Relaxed structures from a DFT study of an O vacancy near the interface of amorphous ZrO2 on amorphous Al2O3

They can include metastable forms and reference structures, such as a clean host or a free molecule. Learned potentials proposed many of the starting structures, and made any amorphous part.

A reaction's end (Al52HO157Zr40, charge +1), relaxed in r2SCAN:
250
Lattice="11 0 0 0 11 0 0 0 23.5601" pbc="T T T"
O 0.694 4.492 0.138
Al 3.267 7.119 0.09
Zr 0.007 6.542 0.159
Zr 4.615 2.225 0.416
Zr 1.103 9.447 0.372
O 9.595 3.077 0.516
O 7.052 7.23 0.507
O 2.305 0.13 0.572
O 3.713 5.396 0.557
Zr 8.118 1.764 0.821
O 10.078 8.276 1.04
Zr 8.012 8.893 1.06
Zr 4.467 9.964 1.056
O 1.645 7.536 1.285
O 4.357 7.76 1.428
O 8.582 10.911 1.422
O 7.426 4.972 1.583
O 0.839 1.926 1.65
O 6.298 9.799 1.769
Zr 5.345 5.776 1.868
O 4.328 1.048 1.992
O 4.992 3.65 1.996
Zr 10.993 3.784 2.149
O 10.203 5.849 2.108
O 0.749 9.805 2.384
O 6.949 1.593 2.593
O 3.324 9.851 2.744
Zr 2.077 0.587 2.75
Zr 10.632 8.058 3.041
O 1.615 4.305 3.059
O 8.491 8.919 3.111
Zr 2.967 7.914 3.277
Zr 8.296 5.342 3.374
O 3.934 6.131 3.379
O 6.644 6.698 3.369
Zr 7.428 10.761 3.458
Zr 5.181 2.369 3.577
O 9.489 3.601 3.568
O 1.232 7.065 3.934
O 9.079 0.763 4.15
O 3.287 1.601 4.103
O 6.942 3.926 4.202
O 0.968 0.776 4.443
O 9.389 6.955 4.39
O 6.016 9.555 4.441
Zr 2.659 4.969 4.588
O 4.405 3.892 4.701
Zr 7.447 7.938 4.864
Zr 8.348 2.51 5.008
O 10.876 8.982 4.95
O 6.485 1.45 5.163
O 3.42 8.336 5.228
Zr 10.395 10.865 5.476
O 8.417 9.738 5.595
O 1.789 3.416 5.666
O 7.524 5.987 5.702
Zr 2.34 1.44 5.953
Zr 5.844 4.736 5.97
Zr 10.914 7.158 6.031
Zr 4.778 9.486 6.13
O 1.617 5.922 6.154
O 4.149 0.454 6.293
O 10.007 1.961 6.265
O 10.211 5.186 6.301
O 4.187 5.903 6.439
O 7.69 3.483 6.707
O 6.502 8.332 6.655
O 1.302 10.895 6.739
O 4.85 3.304 7.21
Zr 0.762 4.181 7.253
Zr 5.768 1.476 7.436
O 1.118 8.121 7.406
Zr 8.494 5.28 7.526
O 9.92 10.468 7.538
Zr 2.923 6.945 7.572
O 9.382 7.356 7.623
Zr 7.816 9.723 7.554
O 7.787 0.836 7.681
O 1.556 2.352 7.934
O 5.827 10.39 7.898
O 6.427 5.353 7.974
O 3.757 8.778 7.985
Zr 9.565 1.638 8.249
O 10.014 3.761 8.427
Zr 0.728 9.898 8.379
O 1.549 5.58 8.575
O 4.006 1.063 8.899
Zr 5.096 4.314 9.04
O 6.184 2.512 9.21
O 10.985 0.737 9.523
O 4.011 6.196 9.489
O 8.401 9.296 9.478
Zr 4.366 10.101 9.512
O 8.61 5.626 9.557
Zr 2.271 1.856 9.789
O 3.218 3.706 9.768
O 2.194 10.45 9.796
Zr 9.497 7.483 9.888
O 0.102 8.746 9.989
O 8.934 2.198 10.129
O 5.782 8.509 10.198
Zr 2.097 5.379 10.528
O 5.916 0.016 10.608
O 0.847 3.714 10.629
Zr 9.595 4.082 10.604
O 2.232 7.452 10.764
Zr 5.641 1.939 11.092
O 5.591 4.095 11.07
O 10.681 6.071 11.068
Zr 4.437 7.375 11.192
Zr 7.304 9.629 11.179
Zr 1.621 9.236 11.449
O 3.752 9.304 11.445
Zr 10.167 0.894 11.461
O 3.727 1.629 11.472
O 8.485 7.852 11.593
O 1.303 1.442 11.761
O 8.225 0.355 11.943
O 8.241 4.473 12.114
O 6.155 6.599 12.25
O 10.187 2.766 12.277
Al 6.524 4.867 12.281
O 3.31 5.785 12.27
O 10.931 10.131 12.292
Al 0.888 3.207 12.365
Al 10.685 6.28 12.848
Al 2.747 1.25 12.928
O 6.453 2.095 12.947
Al 7.569 7.366 13.12
H 0.642 7.598 13.129
O 0.696 4.845 13.187
O 6.991 9.115 13.159
O 2.113 10.429 13.378
Al 8.097 1.336 13.528
O 2.219 2.929 13.541
O 9.061 6.293 13.686
O 4.208 0.65 13.871
O 9.809 0.747 13.864
Al 3.086 6.339 13.914
O 6.644 4.608 14.033
Al 8.415 4.545 14.14
O 3.586 8.083 14.062
Al 0.302 10.67 14.054
Al 5.613 1.516 14.424
Al 3.578 9.974 14.411
O 8.641 2.817 14.461
O 7.025 0.458 14.728
O 4.536 5.842 14.771
Al 6.877 9.69 14.834
Al 1.525 4.046 14.858
O 6.811 7.341 14.915
O 0.871 1.18 15.049
Al 10.219 2.109 15.086
O 2.037 5.77 15.24
Al 4.983 7.568 15.22
Al 5.527 4.569 15.368
O 5.181 9.467 15.378
O 10.823 9.625 15.391
O 10.825 3.826 15.462
O 5.254 2.812 15.583
O 8.236 9.18 15.842
O 8.421 5.188 15.975
O 3.016 10.688 15.951
Al 8.213 7.31 16.106
Al 2.185 1.268 16.229
O 2.38 3.133 16.171
O 9.988 7.063 16.373
O 9.655 1.214 16.511
Al 10.229 5.168 16.604
Al 9.331 10.413 16.554
Al 0.064 8.441 16.682
O 4.339 7.395 16.861
Al 2.257 6.213 17.004
O 5.888 4.876 17.106
Al 4.32 10.261 17.184
Al 5.506 2.373 17.349
O 1.631 7.885 17.332
O 5.254 0.71 17.356
Al 7.669 4.627 17.537
O 0.712 5.467 17.517
O 7.249 2.818 17.559
O 7.366 7.147 17.688
Al 8.529 1.644 17.769
O 10.356 9.675 17.814
O 8.034 10.966 17.824
O 2.469 1.489 17.936
Al 2.531 3.333 17.963
Al 5.625 7.617 18.028
O 9.568 4.34 18.1
O 3.198 5.141 18.061
O 5.562 9.347 18.193
O 2.975 10.035 18.41
O 4.396 3.124 18.59
Al 4.902 4.95 18.651
Al 2.13 8.618 18.879
Al 6.921 10.2 18.914
O 1.147 3.514 19.122
Al 0.141 5.025 19.213
O 9.136 2.039 19.346
O 7.616 5.091 19.273
O 5.305 6.564 19.373
Al 10.68 10.346 19.429
Al 2.66 0.47 19.463
Al 8.011 6.921 19.471
O 9.746 6.808 19.645
O 0.834 0.605 19.749
O 7.667 8.801 19.714
Al 8.805 3.814 19.798
O 0.675 8.954 19.837
O 1.132 6.214 20.149
O 3.047 7.891 20.167
O 6.681 0.403 20.269
Al 0.961 2.284 20.386
O 2.717 1.976 20.473
O 5.323 4.406 20.451
Al 3.948 3.186 20.59
Al 0.007 7.518 20.596
O 9.426 10.753 20.573
Al 8.244 1.254 20.725
O 10.251 4.225 20.739
O 3.724 10.61 20.77
Al 2.686 6.288 21.012
O 7.819 3.019 21.07
Al 5.693 6.056 21.188
O 7.259 6.915 21.196
Al 5.256 0.256 21.447
O 2.963 4.505 21.351
Al 7.228 8.654 21.42
Al 3.944 8.854 21.392
O 5.041 2.195 21.599
O 5.646 9.338 21.693
Al 6.354 3.435 21.851
O 4.304 6.932 21.951
O 0.41 2.387 22.094
O 0.038 8.045 22.296
Al 9.5 10.596 22.325
O 8.433 0.978 22.495
Al 10.314 3.833 22.551
O 6.334 5.041 22.607
O 8.377 9.262 22.603
O 1.925 6.336 22.66
O 9.38 5.484 22.939
O 3.086 8.905 23.047
Al 2.461 4.529 23.119
O 0.037 10.937 23.069
O 5.083 0.322 23.229
O 2.734 2.755 23.433
Al 1.243 1.511 23.479
O 6.561 2.676 23.509
Al 7.71 5.694 23.504

A reaction's end (Al52HO157Zr40, charge +1), relaxed in r2SCAN:
250
Lattice="11 0 0 0 11 0 0 0 23.5601" pbc="T T T"
O 0.691 4.489 0.135
Al 3.269 7.119 0.099
Zr 0.01 6.54 0.162
Zr 4.614 2.217 0.414
Zr 1.102 9.446 0.366
O 9.594 3.075 0.514
O 7.047 7.227 0.51
O 2.306 0.126 0.576
O 3.72 5.393 0.563
Zr 8.118 1.763 0.814
O 10.072 8.27 1.042
Zr 8.012 8.89 1.063
Zr 4.467 9.962 1.064
O 1.641 7.544 1.29
O 4.359 7.757 1.438
O 8.585 10.91 1.426
O 7.436 4.969 1.576
O 0.835 1.918 1.655
O 6.299 9.796 1.774
Zr 5.36 5.767 1.861
O 4.336 1.034 1.99
O 4.999 3.638 2
Zr 0 3.779 2.142
O 10.206 5.842 2.11
O 0.737 9.82 2.375
O 6.962 1.587 2.595
Zr 2.073 0.577 2.755
O 3.324 9.84 2.765
O 1.635 4.308 3.027
Zr 10.65 8.067 3.037
O 8.496 8.925 3.117
Zr 2.995 7.902 3.299
Zr 8.314 5.343 3.364
O 3.96 6.117 3.382
O 6.664 6.695 3.368
Zr 7.449 10.762 3.459
Zr 5.191 2.345 3.574
O 9.506 3.596 3.569
O 1.253 7.087 3.913
O 3.299 1.574 4.105
O 9.09 0.755 4.187
O 6.968 3.925 4.203
O 9.399 6.96 4.388
O 0.981 0.753 4.459
O 6.034 9.556 4.45
Zr 2.686 4.934 4.567
O 4.426 3.858 4.703
Zr 7.46 7.934 4.872
Zr 8.372 2.515 5.021
O 10.893 8.979 4.953
O 6.503 1.453 5.173
O 3.444 8.289 5.288
Zr 10.419 10.848 5.505
O 1.788 3.38 5.621
O 8.45 9.712 5.623
O 7.525 5.994 5.717
Zr 2.36 1.417 5.964
Zr 5.87 4.715 5.961
Zr 10.905 7.152 6.035
O 1.602 5.899 6.092
Zr 4.811 9.494 6.146
O 4.179 0.457 6.302
O 10.05 2 6.282
O 10.179 5.175 6.275
O 4.192 5.867 6.387
O 7.681 3.476 6.716
O 6.518 8.338 6.671
O 1.334 10.871 6.76
O 4.857 3.294 7.217
Zr 0.722 4.138 7.17
Zr 5.802 1.482 7.442
O 1.128 8.116 7.39
Zr 8.492 5.28 7.55
Zr 2.948 6.971 7.465
O 9.402 7.34 7.64
Zr 7.844 9.724 7.574
O 9.955 10.475 7.563
O 7.821 0.84 7.687
O 1.564 2.35 7.92
O 5.851 10.401 7.905
O 6.427 5.346 7.979
O 3.769 8.782 7.983
Zr 9.603 1.638 8.267
O 10.014 3.773 8.431
Zr 0.773 9.888 8.425
O 1.506 5.577 8.48
O 4.037 1.081 8.908
Zr 5.085 4.301 9.031
O 6.214 2.534 9.238
O 4.014 6.188 9.41
O 0.035 0.744 9.535
O 8.453 9.312 9.493
Zr 4.356 10.118 9.515
O 8.617 5.633 9.58
O 3.202 3.708 9.742
Zr 2.255 1.822 9.788
O 2.223 10.462 9.805
Zr 9.53 7.469 9.916
O 0.181 8.687 10.022
O 8.98 2.191 10.139
O 5.81 8.508 10.144
Zr 2.034 5.374 10.361
O 5.904 0 10.645
O 0.85 3.695 10.625
Zr 9.621 4.095 10.631
O 2.325 7.346 10.831
Zr 5.64 1.929 11.098
O 5.503 4.115 11.127
O 10.731 6.05 11.075
Zr 4.517 7.37 11.098
Zr 7.342 9.65 11.188
O 3.763 9.259 11.417
Zr 10.197 0.907 11.481
O 3.723 1.643 11.463
O 8.484 7.858 11.579
Zr 1.62 9.104 11.577
O 1.311 1.46 11.781
O 8.232 0.369 11.94
O 8.239 4.454 12.104
O 6.173 6.598 12.211
O 10.21 2.784 12.295
Al 6.55 4.864 12.269
O 3.326 5.646 12.293
O 10.94 10.133 12.293
Al 0.92 3.222 12.379
H 3.853 4.862 12.507
Al 2.756 1.249 12.928
O 6.455 2.111 12.944
Al 10.878 6.401 12.908
Al 7.6 7.359 13.116
O 0.738 4.826 13.232
O 7.008 9.111 13.154
O 2.118 10.445 13.379
Al 8.1 1.353 13.528
O 2.275 2.939 13.546
O 9.097 6.304 13.666
O 4.225 0.648 13.855
O 9.813 0.761 13.854
Al 2.804 6.498 13.917
O 6.637 4.647 14.028
O 3.568 8.136 14.044
Al 8.427 4.575 14.136
Al 0.302 10.677 14.06
Al 5.615 1.528 14.426
Al 3.583 9.995 14.415
O 8.64 2.837 14.455
O 7.027 0.464 14.717
O 4.414 5.851 14.655
Al 6.866 9.693 14.828
Al 1.526 4.047 14.878
O 6.789 7.321 14.896
O 0.87 1.198 15.046
Al 10.215 2.123 15.088
Al 4.947 7.544 15.166
Al 5.454 4.621 15.32
O 1.992 5.764 15.326
O 5.173 9.467 15.371
O 10.809 9.648 15.404
O 5.229 2.846 15.545
O 10.827 3.822 15.495
O 8.223 9.171 15.831
O 3.007 10.703 15.948
O 8.419 5.206 15.967
Al 8.206 7.298 16.087
Al 2.178 1.278 16.236
O 2.382 3.136 16.19
O 9.98 7.069 16.383
O 9.634 1.212 16.498
Al 9.319 10.409 16.546
Al 10.224 5.175 16.617
Al 0.057 8.444 16.679
O 4.343 7.369 16.825
O 5.851 4.888 17.071
Al 2.226 6.212 17.055
Al 4.318 10.274 17.17
O 5.237 0.736 17.3
Al 5.483 2.403 17.311
O 1.623 7.895 17.347
O 7.228 2.828 17.531
Al 7.641 4.636 17.51
O 0.681 5.481 17.569
Al 8.5 1.644 17.749
O 7.359 7.144 17.674
O 10.34 9.676 17.817
O 8.013 10.963 17.811
O 2.451 1.489 17.947
Al 2.517 3.333 17.983
Al 5.619 7.617 17.996
O 9.539 4.336 18.099
O 3.176 5.149 18.11
O 5.555 9.352 18.174
O 2.978 10.039 18.409
O 4.389 3.13 18.583
Al 4.894 4.96 18.646
Al 2.122 8.632 18.887
Al 6.917 10.189 18.91
O 1.128 3.511 19.138
Al 0.113 5.022 19.241
O 9.105 2.031 19.329
O 7.582 5.087 19.256
O 5.305 6.577 19.36
Al 10.668 10.346 19.427
Al 2.654 0.468 19.466
Al 7.994 6.915 19.46
O 9.727 6.799 19.66
O 7.659 8.794 19.711
O 0.828 0.597 19.762
Al 8.776 3.806 19.778
O 0.661 8.954 19.841
O 1.107 6.203 20.186
O 3.03 7.888 20.172
O 6.667 0.394 20.263
Al 0.958 2.276 20.393
O 2.715 1.976 20.473
O 5.308 4.413 20.451
Al 3.942 3.19 20.59
Al 10.99 7.519 20.603
O 9.413 10.752 20.57
Al 8.228 1.25 20.716
O 10.216 4.212 20.739
O 3.713 10.604 20.776
Al 2.674 6.283 21.019
O 7.796 3.012 21.057
Al 5.686 6.059 21.182
O 7.254 6.91 21.197
Al 5.248 0.249 21.446
O 2.955 4.501 21.362
Al 7.224 8.65 21.418
Al 3.94 8.846 21.394
O 5.031 2.196 21.604
O 5.642 9.333 21.69
Al 6.343 3.436 21.851
O 4.299 6.931 21.95
O 0.409 2.388 22.098
O 0.041 8.05 22.303
Al 9.495 10.596 22.322
O 8.426 0.978 22.49
Al 10.308 3.832 22.547
O 6.327 5.042 22.607
O 8.372 9.261 22.604
O 1.929 6.336 22.676
O 9.382 5.487 22.939
Al 2.462 4.526 23.128
O 3.09 8.903 23.054
O 0.034 10.939 23.067
O 5.084 0.315 23.229
O 2.73 2.752 23.444
Al 1.24 1.507 23.483
O 6.558 2.675 23.509
Al 7.71 5.696 23.494

A reaction's end (Al52HO157Zr40, charge +1), relaxed in HSE06:
250
Lattice="11 0 0 0 11 0 0 0 23.5601" pbc="T T T"
Al 3.267 7.123 0.104
O 0.693 4.495 0.161
Zr 0.005 6.54 0.177
Zr 4.613 2.211 0.426
Zr 1.093 9.451 0.389
O 9.593 3.066 0.531
O 7.086 7.247 0.485
O 2.285 0.133 0.59
O 3.72 5.402 0.571
Zr 8.111 1.768 0.817
Zr 8.016 8.894 1.048
O 10.072 8.269 1.052
Zr 4.46 9.964 1.071
O 1.631 7.548 1.289
O 8.555 10.921 1.424
O 4.349 7.752 1.453
O 7.4 4.991 1.592
O 0.847 1.94 1.672
O 6.293 9.789 1.75
Zr 5.322 5.758 1.903
O 4.327 1.038 1.998
O 4.978 3.639 2.01
O 10.198 5.839 2.11
Zr 10.988 3.797 2.166
O 0.726 9.819 2.379
O 6.94 1.596 2.597
O 3.296 9.84 2.733
Zr 2.064 0.582 2.756
O 1.582 4.31 3.112
Zr 10.624 8.079 3.053
O 8.481 8.928 3.102
Zr 2.967 7.908 3.283
Zr 8.288 5.352 3.371
O 3.916 6.118 3.391
O 6.644 6.701 3.378
Zr 7.429 10.76 3.423
Zr 5.172 2.362 3.589
O 9.472 3.609 3.564
O 1.223 7.111 3.936
O 3.278 1.592 4.106
O 9.049 0.755 4.162
O 6.949 3.946 4.205
O 0.964 0.76 4.447
O 9.387 6.963 4.383
O 6.039 9.588 4.445
Zr 2.679 4.939 4.609
O 4.423 3.887 4.713
Zr 7.456 7.951 4.86
Zr 8.334 2.514 5.001
O 10.862 8.988 4.954
O 6.459 1.501 5.184
O 3.462 8.344 5.206
Zr 10.376 10.868 5.481
O 8.434 9.718 5.609
O 1.812 3.408 5.699
O 7.529 6.008 5.709
Zr 2.324 1.425 5.948
Zr 5.873 4.731 5.98
Zr 10.939 7.166 6.028
O 1.644 5.928 6.143
Zr 4.792 9.493 6.128
O 4.128 0.451 6.313
O 9.981 1.934 6.258
O 10.256 5.199 6.314
O 4.207 5.89 6.458
O 6.508 8.357 6.639
O 7.735 3.519 6.681
O 1.269 10.908 6.744
O 4.891 3.313 7.219
Zr 0.788 4.189 7.27
O 1.141 8.128 7.391
Zr 5.752 1.472 7.451
Zr 8.528 5.294 7.507
Zr 7.812 9.746 7.547
O 9.904 10.474 7.538
Zr 2.944 6.944 7.558
O 9.427 7.335 7.625
O 7.775 0.847 7.686
O 1.569 2.35 7.946
O 5.824 10.392 7.892
O 6.458 5.34 7.973
O 3.787 8.764 7.971
Zr 9.566 1.636 8.244
O 10.046 3.752 8.416
Zr 0.71 9.899 8.375
O 1.592 5.583 8.566
O 4.026 1.056 8.93
Zr 5.13 4.322 9.039
O 6.183 2.508 9.21
O 10.965 0.713 9.514
O 8.642 5.619 9.533
O 4.032 6.194 9.512
O 8.376 9.257 9.453
Zr 4.374 10.086 9.508
Zr 2.301 1.872 9.789
O 3.249 3.705 9.754
O 2.193 10.431 9.767
Zr 9.502 7.473 9.882
O 0.105 8.736 9.975
O 8.961 2.208 10.115
O 5.768 8.514 10.213
Zr 2.141 5.379 10.513
O 5.916 0.006 10.614
O 0.885 3.737 10.63
Zr 9.613 4.086 10.594
O 2.238 7.442 10.777
Zr 5.629 1.93 11.075
O 5.61 4.082 11.061
O 10.669 6.066 11.067
Zr 4.434 7.379 11.205
Zr 7.309 9.62 11.166
Zr 10.184 0.9 11.45
Zr 1.625 9.236 11.424
O 3.738 9.301 11.421
O 3.727 1.647 11.479
O 8.484 7.849 11.575
O 1.314 1.45 11.734
O 8.252 0.336 11.915
O 8.253 4.475 12.092
O 10.202 2.772 12.242
O 6.157 6.593 12.238
Al 6.539 4.863 12.266
O 3.313 5.785 12.271
O 10.956 10.142 12.276
Al 0.896 3.215 12.359
Al 10.684 6.268 12.844
Al 2.744 1.249 12.925
O 6.459 2.074 12.917
Al 7.574 7.359 13.104
H 0.631 7.589 13.129
O 7.005 9.108 13.138
O 0.69 4.838 13.201
O 2.12 10.434 13.374
Al 8.104 1.324 13.5
O 2.201 2.914 13.549
O 9.058 6.285 13.679
O 9.824 0.755 13.837
O 4.208 0.656 13.868
Al 3.09 6.332 13.919
O 6.65 4.602 14.017
Al 0.306 10.668 14.049
Al 8.419 4.541 14.128
O 3.588 8.078 14.054
Al 5.624 1.511 14.404
O 8.648 2.811 14.429
Al 3.585 9.981 14.413
O 7.032 0.447 14.699
O 4.546 5.841 14.767
Al 6.882 9.677 14.814
Al 1.511 4.037 14.863
O 6.819 7.35 14.904
O 0.86 1.169 15.064
Al 10.213 2.102 15.079
O 2.042 5.759 15.244
Al 4.987 7.572 15.213
Al 5.538 4.567 15.358
O 5.185 9.467 15.351
O 10.817 9.622 15.384
O 10.814 3.818 15.472
O 5.268 2.806 15.567
O 8.232 9.181 15.842
O 8.417 5.181 15.975
O 3.026 10.695 15.954
Al 8.209 7.313 16.104
Al 2.18 1.267 16.232
O 2.37 3.126 16.177
O 9.98 7.064 16.375
O 9.625 1.21 16.495
Al 10.215 5.162 16.61
Al 9.322 10.412 16.555
Al 0.056 8.444 16.68
O 4.356 7.401 16.851
Al 2.233 6.202 17.006
O 5.881 4.864 17.101
Al 4.312 10.276 17.201
Al 5.501 2.384 17.34
O 1.621 7.879 17.339
O 5.25 0.72 17.373
Al 7.66 4.629 17.54
O 0.694 5.464 17.525
O 7.243 2.82 17.556
O 7.364 7.141 17.687
Al 8.514 1.642 17.766
O 10.362 9.689 17.81
O 8.03 10.963 17.832
O 2.458 1.485 17.94
Al 2.526 3.329 17.969
Al 5.627 7.62 18.024
O 9.557 4.341 18.109
O 3.185 5.141 18.056
O 5.557 9.351 18.188
O 2.962 10.032 18.418
O 4.386 3.132 18.582
Al 4.887 4.953 18.643
Al 2.116 8.615 18.889
Al 6.912 10.203 18.918
O 1.144 3.515 19.132
Al 0.13 5.021 19.224
O 9.118 2.037 19.342
O 7.607 5.088 19.276
O 5.295 6.563 19.364
Al 10.674 10.351 19.431
Al 2.649 0.471 19.468
Al 8.004 6.917 19.474
O 9.736 6.798 19.666
O 7.656 8.802 19.712
O 0.829 0.608 19.764
Al 8.793 3.808 19.8
O 0.654 8.948 19.838
O 1.122 6.207 20.166
O 3.024 7.896 20.188
O 6.671 0.397 20.28
Al 0.961 2.29 20.399
O 2.716 1.981 20.469
O 5.304 4.41 20.45
Al 3.938 3.194 20.601
Al 10.998 7.512 20.611
O 9.42 10.76 20.574
Al 8.232 1.253 20.724
O 10.242 4.202 20.749
O 3.712 10.609 20.775
Al 2.676 6.289 21.033
O 7.799 3.011 21.062
Al 5.687 6.056 21.183
O 7.243 6.924 21.187
O 2.955 4.507 21.371
Al 7.219 8.66 21.417
Al 3.934 8.855 21.404
Al 5.241 0.251 21.453
O 5.028 2.201 21.614
O 5.636 9.34 21.69
Al 6.345 3.433 21.855
O 4.296 6.931 21.953
O 0.422 2.391 22.113
O 0.036 8.026 22.312
Al 9.496 10.606 22.324
O 8.437 0.992 22.498
Al 10.316 3.83 22.569
O 6.346 5.041 22.595
O 8.367 9.279 22.6
O 1.923 6.333 22.684
O 9.385 5.475 22.956
Al 2.464 4.532 23.138
O 3.091 8.91 23.069
O 0.029 10.925 23.079
O 5.052 0.317 23.234
Al 1.243 1.523 23.504
O 6.55 2.669 23.517
O 2.744 2.76 23.456
Al 7.709 5.693 23.51
